Relaxed structures from a DFT study of CCHC(O)CHCC adsorbed on Mo(110)

They can include metastable forms and reference structures, such as a clean host or a free molecule. Learned potentials proposed many of the starting structures, and made any amorphous part.

A slab (C6H2Mo64O), relaxed in rev-vdW-DF2 with the first 32 atoms held:
73
Lattice="10.9074 0 0 -3.6358 10.2836 0 0 0 22.5" pbc="T T F"
Mo 0 0 6
Mo 2.727 0 6
Mo 5.454 0 6
Mo 8.181 0 6
Mo -0.909 2.571 6
Mo 1.818 2.571 6
Mo 4.545 2.571 6
Mo 7.272 2.571 6
Mo -1.818 5.142 6
Mo 0.909 5.142 6
Mo 3.636 5.142 6
Mo 6.363 5.142 6
Mo -2.727 7.713 6
Mo 0 7.713 6
Mo 2.727 7.713 6
Mo 5.454 7.713 6
Mo 0.909 1.285 8.226
Mo 3.636 1.285 8.226
Mo 6.363 1.285 8.226
Mo 9.089 1.285 8.226
Mo 0 3.856 8.226
Mo 2.727 3.856 8.226
Mo 5.454 3.856 8.226
Mo 8.181 3.856 8.226
Mo -0.909 6.427 8.226
Mo 1.818 6.427 8.226
Mo 4.545 6.427 8.226
Mo 7.272 6.427 8.226
Mo -1.818 8.998 8.226
Mo 0.909 8.998 8.226
Mo 3.636 8.998 8.226
Mo 6.363 8.998 8.226
Mo 8.189 0.021 10.433
Mo 7.282 2.608 10.442
Mo 0.91 5.102 10.432
Mo 6.368 5.178 10.437
Mo -0.008 7.661 10.429
Mo 10.902 0.003 10.45
Mo 1.842 2.548 10.483
Mo -0.901 2.568 10.457
Mo 4.549 2.563 10.494
Mo 3.633 5.143 10.494
Mo 9.087 5.136 10.463
Mo 2.709 7.704 10.466
Mo 5.427 7.731 10.48
Mo 8.167 7.715 10.462
Mo -0.903 10.26 10.451
Mo 1.809 10.269 10.501
Mo 0.918 1.268 12.597
Mo 6.477 1.308 12.638
Mo 9.118 1.288 12.597
Mo 0.001 3.871 12.606
Mo 5.48 3.912 12.628
Mo 8.238 3.871 12.587
Mo -0.903 6.405 12.566
Mo 4.58 6.427 12.633
Mo 7.24 6.42 12.588
Mo 0.834 8.892 12.612
Mo -1.874 8.997 12.567
Mo 6.36 9.022 12.613
Mo 2.685 3.865 12.716
Mo 1.844 6.463 12.729
Mo 3.668 9 12.711
Mo 3.598 1.19 12.784
C 4.01 3.024 14.002
C 2.322 7.926 14.052
C 5.17 2.303 14.175
O 0.702 10.103 14.293
C 2.005 10.266 14.718
C 5.999 1.349 14.888
C 2.775 9.029 14.851
H 6.865 1.658 15.474
H 3.525 8.943 15.644

A slab (C6H2Mo64O), relaxed in rev-vdW-DF2 with the first 32 atoms held:
73
Lattice="10.9074 0 0 -3.6358 10.2836 0 0 0 22.5" pbc="T T F"
Mo 0 0 6
Mo 2.727 0 6
Mo 5.454 0 6
Mo 8.181 0 6
Mo -0.909 2.571 6
Mo 1.818 2.571 6
Mo 4.545 2.571 6
Mo 7.272 2.571 6
Mo -1.818 5.142 6
Mo 0.909 5.142 6
Mo 3.636 5.142 6
Mo 6.363 5.142 6
Mo -2.727 7.713 6
Mo 0 7.713 6
Mo 2.727 7.713 6
Mo 5.454 7.713 6
Mo 0.909 1.285 8.226
Mo 3.636 1.285 8.226
Mo 6.363 1.285 8.226
Mo 9.089 1.285 8.226
Mo 0 3.856 8.226
Mo 2.727 3.856 8.226
Mo 5.454 3.856 8.226
Mo 8.181 3.856 8.226
Mo -0.909 6.427 8.226
Mo 1.818 6.427 8.226
Mo 4.545 6.427 8.226
Mo 7.272 6.427 8.226
Mo -1.818 8.998 8.226
Mo 0.909 8.998 8.226
Mo 3.636 8.998 8.226
Mo 6.363 8.998 8.226
Mo 5.459 0.025 10.436
Mo 1.836 2.578 10.438
Mo 9.063 5.137 10.445
Mo 5.445 7.687 10.433
Mo 2.731 0.011 10.463
Mo 10.904 0.006 10.46
Mo -0.908 2.575 10.469
Mo 4.548 2.572 10.462
Mo 7.266 2.577 10.463
Mo 0.914 5.128 10.457
Mo 3.637 5.136 10.458
Mo 6.355 5.144 10.454
Mo -0.004 7.709 10.481
Mo 2.71 7.721 10.487
Mo 8.167 7.7 10.489
Mo 4.546 10.28 10.484
Mo 0.883 1.291 12.631
Mo 3.667 1.307 12.588
Mo 6.319 1.277 12.609
Mo 2.724 3.819 12.594
Mo -0.012 3.857 12.595
Mo 5.476 3.899 12.604
Mo 8.167 3.885 12.593
Mo -0.823 6.332 12.646
Mo 4.589 6.444 12.603
Mo 3.606 8.993 12.585
Mo 6.275 9.015 12.638
Mo 8.976 1.376 12.726
Mo 1.923 6.35 12.706
Mo 7.268 6.477 12.684
Mo 0.868 8.948 12.697
Mo -1.81 9.122 12.663
C 10.253 0.464 13.996
C 0.62 7.208 14.013
O -2.035 7.306 14.073
C -3.333 9.776 14.241
C -1.403 8.337 14.762
C 0.044 8.171 14.868
C -2.165 9.51 15.009
H 1.938 0.021 15.6
H 0.579 8.685 15.675

A slab (C6H2Mo64O), relaxed in rev-vdW-DF2 with the first 32 atoms held:
73
Lattice="10.9074 0 0 -3.6358 10.2836 0 0 0 22.5" pbc="T T F"
Mo 0 0 6
Mo 2.727 0 6
Mo 5.454 0 6
Mo 8.181 0 6
Mo -0.909 2.571 6
Mo 1.818 2.571 6
Mo 4.545 2.571 6
Mo 7.272 2.571 6
Mo -1.818 5.142 6
Mo 0.909 5.142 6
Mo 3.636 5.142 6
Mo 6.363 5.142 6
Mo -2.727 7.713 6
Mo 0 7.713 6
Mo 2.727 7.713 6
Mo 5.454 7.713 6
Mo 0.909 1.285 8.226
Mo 3.636 1.285 8.226
Mo 6.363 1.285 8.226
Mo 9.089 1.285 8.226
Mo 0 3.856 8.226
Mo 2.727 3.856 8.226
Mo 5.454 3.856 8.226
Mo 8.181 3.856 8.226
Mo -0.909 6.427 8.226
Mo 1.818 6.427 8.226
Mo 4.545 6.427 8.226
Mo 7.272 6.427 8.226
Mo -1.818 8.998 8.226
Mo 0.909 8.998 8.226
Mo 3.636 8.998 8.226
Mo 6.363 8.998 8.226
Mo -0.891 2.591 10.428
Mo 1.849 2.586 10.438
Mo 9.082 5.15 10.446
Mo 2.693 7.682 10.403
Mo 8.153 7.707 10.445
Mo 0.015 0.007 10.526
Mo 2.727 0.002 10.487
Mo 5.462 0.003 10.496
Mo 4.57 2.572 10.465
Mo 7.284 2.555 10.479
Mo 0.903 5.145 10.454
Mo 3.644 5.141 10.457
Mo 6.361 5.131 10.463
Mo -0.029 7.726 10.484
Mo 5.429 7.706 10.451
Mo 4.553 10.276 10.46
Mo 0.987 1.396 12.645
Mo 5.463 3.823 12.6
Mo -0.008 3.918 12.559
Mo 2.742 3.908 12.583
Mo 8.182 3.888 12.611
Mo -0.941 6.43 12.6
Mo 1.839 6.414 12.597
Mo 4.534 6.436 12.58
Mo 7.271 6.42 12.594
Mo 3.606 8.957 12.631
Mo 3.64 1.288 12.683
Mo 6.402 1.287 12.666
Mo 9.103 1.389 12.689
Mo 0.973 8.914 12.687
Mo 6.351 8.934 12.674
Mo -1.835 8.929 12.779
C 4.769 10.057 13.922
C -0.236 9.908 13.975
C 2.16 0.228 14.262
O -0.364 1.249 14.252
C 5.778 9.587 14.848
C 7.017 10.278 14.781
C -2.534 9.801 14.936
H 5.648 8.718 15.5
H -2.319 8.986 15.635

A slab (C6H2Mo64O), relaxed in rev-vdW-DF2 with the first 32 atoms held:
73
Lattice="10.9074 0 0 -3.6358 10.2836 0 0 0 22.5" pbc="T T F"
Mo 0 0 6
Mo 2.727 0 6
Mo 5.454 0 6
Mo 8.181 0 6
Mo -0.909 2.571 6
Mo 1.818 2.571 6
Mo 4.545 2.571 6
Mo 7.272 2.571 6
Mo -1.818 5.142 6
Mo 0.909 5.142 6
Mo 3.636 5.142 6
Mo 6.363 5.142 6
Mo -2.727 7.713 6
Mo 0 7.713 6
Mo 2.727 7.713 6
Mo 5.454 7.713 6
Mo 0.909 1.285 8.226
Mo 3.636 1.285 8.226
Mo 6.363 1.285 8.226
Mo 9.089 1.285 8.226
Mo 0 3.856 8.226
Mo 2.727 3.856 8.226
Mo 5.454 3.856 8.226
Mo 8.181 3.856 8.226
Mo -0.909 6.427 8.226
Mo 1.818 6.427 8.226
Mo 4.545 6.427 8.226
Mo 7.272 6.427 8.226
Mo -1.818 8.998 8.226
Mo 0.909 8.998 8.226
Mo 3.636 8.998 8.226
Mo 6.363 8.998 8.226
Mo 0.011 0.024 10.441
Mo 2.735 0.029 10.431
Mo -0.895 2.588 10.426
Mo 6.337 5.13 10.432
Mo 2.729 7.691 10.45
Mo 1.815 2.585 10.459
Mo 4.535 2.57 10.459
Mo 7.28 2.559 10.463
Mo 0.898 5.147 10.47
Mo 3.618 5.139 10.458
Mo 9.089 5.138 10.463
Mo -2.72 7.712 10.474
Mo -0.007 7.719 10.479
Mo 5.446 7.7 10.515
Mo 1.83 10.265 10.492
Mo 4.546 10.279 10.48
Mo 0.93 1.325 12.582
Mo 3.574 1.27 12.598
Mo -0.024 3.848 12.596
Mo 5.413 3.819 12.582
Mo 8.163 3.846 12.575
Mo 2.714 3.875 12.597
Mo 1.834 6.446 12.606
Mo -1.834 8.983 12.629
Mo 0.915 8.988 12.588
Mo 9.098 1.284 12.653
Mo 6.24 1.358 12.7
Mo 7.267 6.253 12.663
Mo -0.897 6.402 12.735
Mo 4.52 6.419 12.668
Mo 3.607 8.979 12.722
Mo 6.417 9.079 12.668
C -2.269 7.374 13.948
C 7.545 0.509 13.976
C 5.04 10.025 14.234
O 6.031 6.561 14.336
C 6.311 7.891 14.59
C 7.717 8.28 14.622
C 5.131 8.716 14.788
H 4.276 8.277 15.327
H -2.879 9.009 15.383

A slab (C6H2Mo64O), relaxed in rev-vdW-DF2 with the first 32 atoms held:
73
Lattice="10.9074 0 0 -3.6358 10.2836 0 0 0 22.5" pbc="T T F"
Mo 0 0 6
Mo 2.727 0 6
Mo 5.454 0 6
Mo 8.181 0 6
Mo -0.909 2.571 6
Mo 1.818 2.571 6
Mo 4.545 2.571 6
Mo 7.272 2.571 6
Mo -1.818 5.142 6
Mo 0.909 5.142 6
Mo 3.636 5.142 6
Mo 6.363 5.142 6
Mo -2.727 7.713 6
Mo 0 7.713 6
Mo 2.727 7.713 6
Mo 5.454 7.713 6
Mo 0.909 1.285 8.226
Mo 3.636 1.285 8.226
Mo 6.363 1.285 8.226
Mo 9.089 1.285 8.226
Mo 0 3.856 8.226
Mo 2.727 3.856 8.226
Mo 5.454 3.856 8.226
Mo 8.181 3.856 8.226
Mo -0.909 6.427 8.226
Mo 1.818 6.427 8.226
Mo 4.545 6.427 8.226
Mo 7.272 6.427 8.226
Mo -1.818 8.998 8.226
Mo 0.909 8.998 8.226
Mo 3.636 8.998 8.226
Mo 6.363 8.998 8.226
Mo 4.568 2.579 10.441
Mo 5.432 7.67 10.421
Mo 2.722 7.755 10.417
Mo 7.25 10.258 10.429
Mo 2.716 0.018 10.488
Mo 5.423 0.029 10.475
Mo 8.173 -0.001 10.476
Mo 1.861 2.58 10.465
Mo 7.284 2.563 10.466
Mo 9.998 2.55 10.47
Mo -1.798 5.129 10.472
Mo 0.919 5.139 10.466
Mo 6.374 5.139 10.459
Mo 3.635 5.175 10.456
Mo -0.005 7.722 10.466
Mo 8.174 7.702 10.476
Mo 0.892 1.276 12.613
Mo 6.322 1.297 12.614
Mo 2.854 3.817 12.603
Mo 5.462 3.837 12.606
Mo 8.21 3.817 12.613
Mo 4.562 6.424 12.568
Mo 7.278 6.418 12.612
Mo -0.962 6.458 12.643
Mo 1.8 6.462 12.64
Mo -1.778 8.93 12.636
Mo 6.285 8.935 12.61
Mo 0.872 9.004 12.606
Mo 3.606 8.983 12.575
Mo 9.067 1.276 12.708
Mo -0.03 3.893 12.677
Mo 3.669 1.262 12.905
C 10.469 0.15 13.939
C 1.456 5.027 14.006
C 1.548 3.74 14.37
C 0.876 0.09 14.53
C 1.664 1.292 14.733
O 3.007 1.234 14.808
C 0.924 2.553 14.787
H -2.277 9.403 14.82
H -0.013 2.563 15.36
